Relaxed structures from a DFT study of GaAs (F-43m); under a constant hydrostatic pressure of 4 GPa, in tension along [100]

They can include metastable forms, forms that only their symmetry keeps from distorting, and reference structures, such as a clean host or a free molecule. Many lattices were held, and may come from another functional.

The crystal (GaAs), relaxed in r2SCAN with its tensile strain held at 1% and its other strains free, under a hydrostatic pressure of 4 GPa:
{"group": "I-4m2", "cell": {"a": 3.931, "c": 5.633}, "sites": [["As", "2d", 0, 0.5, 0.75], ["Ga", "2a", 0, 0, 0]]}

The crystal (GaAs), relaxed in r2SCAN with its tensile strain held at 2.5% and its other strains free, under a hydrostatic pressure of 4 GPa:
{"group": "I-4m2", "cell": {"a": 3.912, "c": 5.717}, "sites": [["As", "2d", 0, 0.5, 0.75], ["Ga", "2a", 0, 0, 0]]}

The crystal (GaAs), relaxed in r2SCAN with its tensile strain held at 5% and its other strains free, under a hydrostatic pressure of 4 GPa:
{"group": "I-4m2", "cell": {"a": 3.883, "c": 5.856}, "sites": [["As", "2d", 0, 0.5, 0.75], ["Ga", "2a", 0, 0, 0]]}

The crystal (GaAs), relaxed in r2SCAN with its tensile strain held at 7.5% and its other strains free, under a hydrostatic pressure of 4 GPa:
{"group": "I-4m2", "cell": {"a": 3.857, "c": 5.996}, "sites": [["As", "2d", 0, 0.5, 0.75], ["Ga", "2a", 0, 0, 0]]}

The crystal (GaAs), relaxed in r2SCAN with its tensile strain held at 10% and its other strains free, under a hydrostatic pressure of 4 GPa:
{"group": "I-4m2", "cell": {"a": 3.834, "c": 6.135}, "sites": [["As", "2d", 0, 0.5, 0.75], ["Ga", "2a", 0, 0, 0]]}

The crystal (GaAs), relaxed in r2SCAN with its tensile strain held at 12.5% and its other strains free, under a hydrostatic pressure of 4 GPa:
{"group": "I-4m2", "cell": {"a": 3.813, "c": 6.274}, "sites": [["As", "2d", 0, 0.5, 0.75], ["Ga", "2a", 0, 0, 0]]}

The crystal (GaAs), relaxed in r2SCAN with its tensile strain held at 15% and its other strains free, under a hydrostatic pressure of 4 GPa:
{"group": "I-4m2", "cell": {"a": 3.795, "c": 6.414}, "sites": [["As", "2d", 0, 0.5, 0.75], ["Ga", "2a", 0, 0, 0]]}

The crystal (GaAs), relaxed in r2SCAN with its tensile strain held at 17.5% and its other strains free, under a hydrostatic pressure of 4 GPa:
{"group": "I-4m2", "cell": {"a": 3.779, "c": 6.553}, "sites": [["As", "2d", 0, 0.5, 0.75], ["Ga", "2a", 0, 0, 0]]}

The crystal (GaAs), relaxed in r2SCAN with its tensile strain held at 20% and its other strains free, under a hydrostatic pressure of 4 GPa:
{"group": "I-4m2", "cell": {"a": 3.764, "c": 6.693}, "sites": [["As", "2d", 0, 0.5, 0.75], ["Ga", "2a", 0, 0, 0]]}

The crystal (GaAs), relaxed in r2SCAN with its tensile strain held at 22.5% and its other strains free, under a hydrostatic pressure of 4 GPa:
{"group": "I-4m2", "cell": {"a": 3.748, "c": 6.832}, "sites": [["As", "2d", 0, 0.5, 0.75], ["Ga", "2a", 0, 0, 0]]}

The crystal (GaAs), relaxed in r2SCAN with its tensile strain held at 25% and its other strains free, under a hydrostatic pressure of 4 GPa:
{"group": "I-4m2", "cell": {"a": 3.731, "c": 6.972}, "sites": [["As", "2d", 0, 0.5, 0.75], ["Ga", "2a", 0, 0, 0]]}

The crystal (GaAs), relaxed in r2SCAN with its tensile strain held at 27.5% and its other strains free, under a hydrostatic pressure of 4 GPa:
{"group": "I-4m2", "cell": {"a": 3.708, "c": 7.111}, "sites": [["As", "2d", 0, 0.5, 0.75], ["Ga", "2a", 0, 0, 0]]}

The crystal (GaAs), relaxed in r2SCAN with its tensile strain held at 32.5% and its other strains free, under a hydrostatic pressure of 4 GPa:
{"group": "I-4m2", "cell": {"a": 3.652, "c": 7.39}, "sites": [["As", "2d", 0, 0.5, 0.75], ["Ga", "2a", 0, 0, 0]]}

The crystal (GaAs), relaxed in r2SCAN with its tensile strain held at 30% and its other strains free, under a hydrostatic pressure of 4 GPa:
{"group": "I-4m2", "cell": {"a": 3.685, "c": 7.25}, "sites": [["As", "2d", 0, 0.5, 0.75], ["Ga", "2a", 0, 0, 0]]}

The crystal (GaAs), relaxed in PBEsol with its tensile strain held at 1% and its other strains free, under a hydrostatic pressure of 4 GPa:
{"group": "I-4m2", "cell": {"a": 3.922, "c": 5.621}, "sites": [["As", "2d", 0, 0.5, 0.75], ["Ga", "2a", 0, 0, 0]]}

The crystal (GaAs), relaxed in PBEsol with its tensile strain held at 2.5% and its other strains free, under a hydrostatic pressure of 4 GPa:
{"group": "I-4m2", "cell": {"a": 3.903, "c": 5.705}, "sites": [["As", "2d", 0, 0.5, 0.75], ["Ga", "2a", 0, 0, 0]]}

The crystal (GaAs), relaxed in PBEsol with its tensile strain held at 5% and its other strains free, under a hydrostatic pressure of 4 GPa:
{"group": "I-4m2", "cell": {"a": 3.873, "c": 5.844}, "sites": [["As", "2d", 0, 0.5, 0.75], ["Ga", "2a", 0, 0, 0]]}

The crystal (GaAs), relaxed in PBEsol with its tensile strain held at 7.5% and its other strains free, under a hydrostatic pressure of 4 GPa:
{"group": "I-4m2", "cell": {"a": 3.846, "c": 5.983}, "sites": [["As", "2d", 0, 0.5, 0.75], ["Ga", "2a", 0, 0, 0]]}

The crystal (GaAs), relaxed in PBEsol with its tensile strain held at 10% and its other strains free, under a hydrostatic pressure of 4 GPa:
{"group": "I-4m2", "cell": {"a": 3.821, "c": 6.122}, "sites": [["As", "2d", 0, 0.5, 0.75], ["Ga", "2a", 0, 0, 0]]}

The crystal (GaAs), relaxed in PBEsol with its tensile strain held at 12.5% and its other strains free, under a hydrostatic pressure of 4 GPa:
{"group": "I-4m2", "cell": {"a": 3.798, "c": 6.262}, "sites": [["As", "2d", 0, 0.5, 0.75], ["Ga", "2a", 0, 0, 0]]}

The crystal (GaAs), relaxed in PBEsol with its tensile strain held at 15% and its other strains free, under a hydrostatic pressure of 4 GPa:
{"group": "I-4m2", "cell": {"a": 3.778, "c": 6.401}, "sites": [["As", "2d", 0, 0.5, 0.75], ["Ga", "2a", 0, 0, 0]]}

The crystal (GaAs), relaxed in PBEsol with its tensile strain held at 17.5% and its other strains free, under a hydrostatic pressure of 4 GPa:
{"group": "I-4m2", "cell": {"a": 3.758, "c": 6.54}, "sites": [["As", "2d", 0, 0.5, 0.75], ["Ga", "2a", 0, 0, 0]]}

The crystal (GaAs), relaxed in PBEsol with its tensile strain held at 20% and its other strains free, under a hydrostatic pressure of 4 GPa:
{"group": "I-4m2", "cell": {"a": 3.741, "c": 6.679}, "sites": [["As", "2d", 0, 0.5, 0.75], ["Ga", "2a", 0, 0, 0]]}

The crystal (GaAs), relaxed in PBEsol with its tensile strain held at 22.5% and its other strains free, under a hydrostatic pressure of 4 GPa:
{"group": "I-4m2", "cell": {"a": 3.718, "c": 6.818}, "sites": [["As", "2d", 0, 0.5, 0.75], ["Ga", "2a", 0, 0, 0]]}

The crystal (GaAs), relaxed in PBEsol with its tensile strain held at 25% and its other strains free, under a hydrostatic pressure of 4 GPa:
{"group": "I-4m2", "cell": {"a": 3.692, "c": 6.957}, "sites": [["As", "2d", 0, 0.5, 0.75], ["Ga", "2a", 0, 0, 0]]}

The crystal (GaAs), relaxed in PBEsol with its tensile strain held at 30% and its other strains free, under a hydrostatic pressure of 4 GPa:
{"group": "I-4m2", "cell": {"a": 3.615, "c": 7.236}, "sites": [["As", "2d", 0, 0.5, 0.75], ["Ga", "2a", 0, 0, 0]]}

The crystal (GaAs), relaxed in PBEsol with its tensile strain held at 28.75% and its other strains free, under a hydrostatic pressure of 4 GPa:
{"group": "I-4m2", "cell": {"a": 3.644, "c": 7.166}, "sites": [["As", "2d", 0, 0.5, 0.75], ["Ga", "2a", 0, 0, 0]]}

The crystal (GaAs), relaxed in PBEsol with its tensile strain held at 27.5% and its other strains free, under a hydrostatic pressure of 4 GPa:
{"group": "I-4m2", "cell": {"a": 3.663, "c": 7.096}, "sites": [["As", "2d", 0, 0.5, 0.75], ["Ga", "2a", 0, 0, 0]]}

The crystal (GaAs), relaxed in RPBE with its tensile strain held at 1% and its other strains free, under a hydrostatic pressure of 4 GPa:
{"group": "I-4m2", "cell": {"a": 4.008, "c": 5.743}, "sites": [["As", "2d", 0, 0.5, 0.75], ["Ga", "2a", 0, 0, 0]]}

The crystal (GaAs), relaxed in RPBE with its tensile strain held at 2.5% and its other strains free, under a hydrostatic pressure of 4 GPa:
{"group": "I-4m2", "cell": {"a": 3.989, "c": 5.828}, "sites": [["As", "2d", 0, 0.5, 0.75], ["Ga", "2a", 0, 0, 0]]}

The crystal (GaAs), relaxed in RPBE with its tensile strain held at 5% and its other strains free, under a hydrostatic pressure of 4 GPa:
{"group": "I-4m2", "cell": {"a": 3.96, "c": 5.97}, "sites": [["As", "2d", 0, 0.5, 0.75], ["Ga", "2a", 0, 0, 0]]}

The crystal (GaAs), relaxed in RPBE with its tensile strain held at 7.5% and its other strains free, under a hydrostatic pressure of 4 GPa:
{"group": "I-4m2", "cell": {"a": 3.935, "c": 6.112}, "sites": [["As", "2d", 0, 0.5, 0.75], ["Ga", "2a", 0, 0, 0]]}

The crystal (GaAs), relaxed in RPBE with its tensile strain held at 10% and its other strains free, under a hydrostatic pressure of 4 GPa:
{"group": "I-4m2", "cell": {"a": 3.912, "c": 6.255}, "sites": [["As", "2d", 0, 0.5, 0.75], ["Ga", "2a", 0, 0, 0]]}

The crystal (GaAs), relaxed in RPBE with its tensile strain held at 12.5% and its other strains free, under a hydrostatic pressure of 4 GPa:
{"group": "I-4m2", "cell": {"a": 3.89, "c": 6.397}, "sites": [["As", "2d", 0, 0.5, 0.75], ["Ga", "2a", 0, 0, 0]]}

The crystal (GaAs), relaxed in RPBE with its tensile strain held at 15% and its other strains free, under a hydrostatic pressure of 4 GPa:
{"group": "I-4m2", "cell": {"a": 3.873, "c": 6.539}, "sites": [["As", "2d", 0, 0.5, 0.75], ["Ga", "2a", 0, 0, 0]]}

The crystal (GaAs), relaxed in RPBE with its tensile strain held at 17.5% and its other strains free, under a hydrostatic pressure of 4 GPa:
{"group": "I-4m2", "cell": {"a": 3.855, "c": 6.681}, "sites": [["As", "2d", 0, 0.5, 0.75], ["Ga", "2a", 0, 0, 0]]}

The crystal (GaAs), relaxed in RPBE with its tensile strain held at 20% and its other strains free, under a hydrostatic pressure of 4 GPa:
{"group": "I-4m2", "cell": {"a": 3.838, "c": 6.823}, "sites": [["As", "2d", 0, 0.5, 0.75], ["Ga", "2a", 0, 0, 0]]}

The crystal (GaAs), relaxed in RPBE with its tensile strain held at 22.5% and its other strains free, under a hydrostatic pressure of 4 GPa:
{"group": "I-4m2", "cell": {"a": 3.82, "c": 6.965}, "sites": [["As", "2d", 0, 0.5, 0.75], ["Ga", "2a", 0, 0, 0]]}

The crystal (GaAs), relaxed in RPBE with its tensile strain held at 25% and its other strains free, under a hydrostatic pressure of 4 GPa:
{"group": "I-4m2", "cell": {"a": 3.797, "c": 7.107}, "sites": [["As", "2d", 0, 0.5, 0.75], ["Ga", "2a", 0, 0, 0]]}

The crystal (GaAs), relaxed in RPBE with its tensile strain held at 27.5% and its other strains free, under a hydrostatic pressure of 4 GPa:
{"group": "I-4m2", "cell": {"a": 3.775, "c": 7.25}, "sites": [["As", "2d", 0, 0.5, 0.75], ["Ga", "2a", 0, 0, 0]]}

The crystal (GaAs), relaxed in RPBE with its tensile strain held at 30% and its other strains free, under a hydrostatic pressure of 4 GPa:
{"group": "I-4m2", "cell": {"a": 3.746, "c": 7.392}, "sites": [["As", "2d", 0, 0.5, 0.75], ["Ga", "2a", 0, 0, 0]]}

The crystal (GaAs), relaxed in RPBE with its tensile strain held at 32.5% and its other strains free, under a hydrostatic pressure of 4 GPa:
{"group": "I-4m2", "cell": {"a": 3.694, "c": 7.534}, "sites": [["As", "2d", 0, 0.5, 0.75], ["Ga", "2a", 0, 0, 0]]}

The crystal (GaAs), relaxed in RPBE with its tensile strain held at 31.25% and its other strains free, under a hydrostatic pressure of 4 GPa:
{"group": "I-4m2", "cell": {"a": 3.723, "c": 7.463}, "sites": [["As", "2d", 0, 0.5, 0.75], ["Ga", "2a", 0, 0, 0]]}

The crystal (GaAs), relaxed in RPBE with its tensile strain held at 28.78% and its other strains free, under a hydrostatic pressure of 4 GPa:
{"group": "I-4m2", "cell": {"a": 3.761, "c": 7.322}, "sites": [["As", "2d", 0, 0.5, 0.75], ["Ga", "2a", 0, 0, 0]]}
